Relaxed structures: F-43m TiPtGe(110) on Pn-3m Cu2O(110)

1 cell of TiPtGe(110) on 1 of Cu2O(110), with [1-10] along [001]; the film is strained by +1.0% and +1.0% in the plane and −0.9% along its normal. The learned potential PET-MAD placed the film on the substrate, for up to three pairs of terminations. DFT then relaxed up to 6 Å on each side of the interface, with the rest of the substrate held and the rest of the film rigid, and the same atoms of each slab alone.

The interface (32 Cu, 11 Ge, 16 O, 11 Pt and 11 Ti atoms), relaxed in r2SCAN+rVV10:
81
Lattice="4.2398 0 0 0 5.996 0 0 0 60.48" pbc="T T F"
Cu 1.817 3.002 7.793
O 0.049 3.002 8.446
O 2.245 0.005 8.475
Cu 3.363 1.411 8.604
Cu 3.365 4.595 8.608
Cu 1.143 0.005 9.922
Cu 0.923 2.997 10.109
O 0.05 0.005 11.422
Cu 3.24 1.518 11.465
O 2.153 3.004 11.489
Cu 3.244 4.486 11.46
Cu 1.06 0 12.944
Cu 1.06 2.998 12.944
O 2.12 0 14.443
Cu 3.18 1.499 14.443
O 0 2.998 14.443
Cu 3.18 4.497 14.443
Cu 1.06 0 15.942
Cu 1.06 2.998 15.942
O 0 0 17.441
Cu 3.18 1.499 17.441
O 2.12 2.998 17.441
Cu 3.18 4.497 17.441
Cu 1.06 0 18.94
Cu 1.06 2.998 18.94
O 2.12 0 20.439
Cu 3.18 1.499 20.439
O 0 2.998 20.439
Cu 3.18 4.497 20.439
Cu 1.06 0 21.938
Cu 1.06 2.998 21.938
O 0 0 23.437
Cu 3.18 1.499 23.437
O 2.12 2.998 23.437
Cu 3.18 4.497 23.437
Cu 1.06 0 24.936
Cu 1.06 2.998 24.936
O 2.241 5.986 26.323
Cu 3.272 1.508 26.399
Cu 3.274 4.465 26.374
O 0.114 2.986 26.523
Cu 0.976 5.942 27.648
Cu 0.963 2.939 28.164
O 3.834 5.868 28.84
Cu 2.786 1.342 29.265
Cu 2.95 4.351 29.437
O 1.854 2.872 29.793
Cu 0.797 0.11 30.267
Ti 1.959 2.874 31.719
Pt 4.111 4.343 32.01
Ge 2.06 5.828 32.094
Pt 1.999 1.455 34.022
Ge 4.118 2.868 33.995
Ti 4.122 5.953 33.996
Ti 2.003 2.963 36.062
Pt 4.124 4.436 36.063
Ge 2.004 5.921 36.082
Pt 2.004 1.445 38.145
Ge 4.122 2.929 38.146
Ti 4.123 5.951 38.145
Ti 2.003 2.953 40.225
Pt 4.124 4.443 40.225
Ge 2.003 5.927 40.227
Pt 2.004 1.445 42.306
Ge 4.122 2.929 42.307
Ti 4.123 5.951 42.305
Ti 2.003 2.953 44.386
Pt 4.124 4.443 44.386
Ge 2.003 5.927 44.387
Pt 2.004 1.445 46.466
Ge 4.122 2.929 46.467
Ti 4.123 5.951 46.466
Ti 2.003 2.951 48.531
Pt 4.122 4.435 48.544
Ge 2.002 5.92 48.532
Pt 2.001 1.457 50.597
Ge 4.122 2.906 50.587
Ti 4.123 5.968 50.627
Ti 2.003 2.99 52.628
Pt 4.122 4.457 52.556
Ge 1.998 5.887 52.702

The strained slab of F-43m TiPtGe(110) alone (11 Ge, 11 Pt and 11 Ti atoms), relaxed in r2SCAN+rVV10:
33
Lattice="4.2398 0 0 0 5.996 0 0 0 34.56" pbc="T T F"
Ti 1.99 2.914 6.922
Ge 1.99 5.889 6.861
Pt 4.11 4.385 7.016
Ti 4.111 5.97 8.938
Pt 1.991 1.47 8.975
Ge 4.111 2.902 8.987
Ti 1.991 2.966 11.045
Pt 4.111 4.44 11.042
Ge 1.991 5.924 11.04
Pt 1.992 1.446 13.117
Ge 4.111 2.93 13.118
Ti 4.111 5.951 13.117
Ti 1.991 2.954 15.197
Pt 4.112 4.444 15.197
Ge 1.991 5.928 15.199
Pt 1.992 1.446 17.278
Ge 4.111 2.93 17.279
Ti 4.111 5.951 17.277
Ti 1.991 2.954 19.358
Pt 4.112 4.444 19.358
Ge 1.991 5.928 19.359
Pt 1.992 1.446 21.438
Ge 4.111 2.93 21.439
Ti 4.111 5.951 21.438
Ti 1.991 2.952 23.503
Pt 4.11 4.436 23.516
Ge 1.99 5.921 23.504
Pt 1.989 1.458 25.569
Ge 4.11 2.907 25.559
Ti 4.111 5.969 25.599
Pt 4.11 4.458 27.529
Ti 1.992 2.99 27.6
Ge 1.986 5.887 27.674
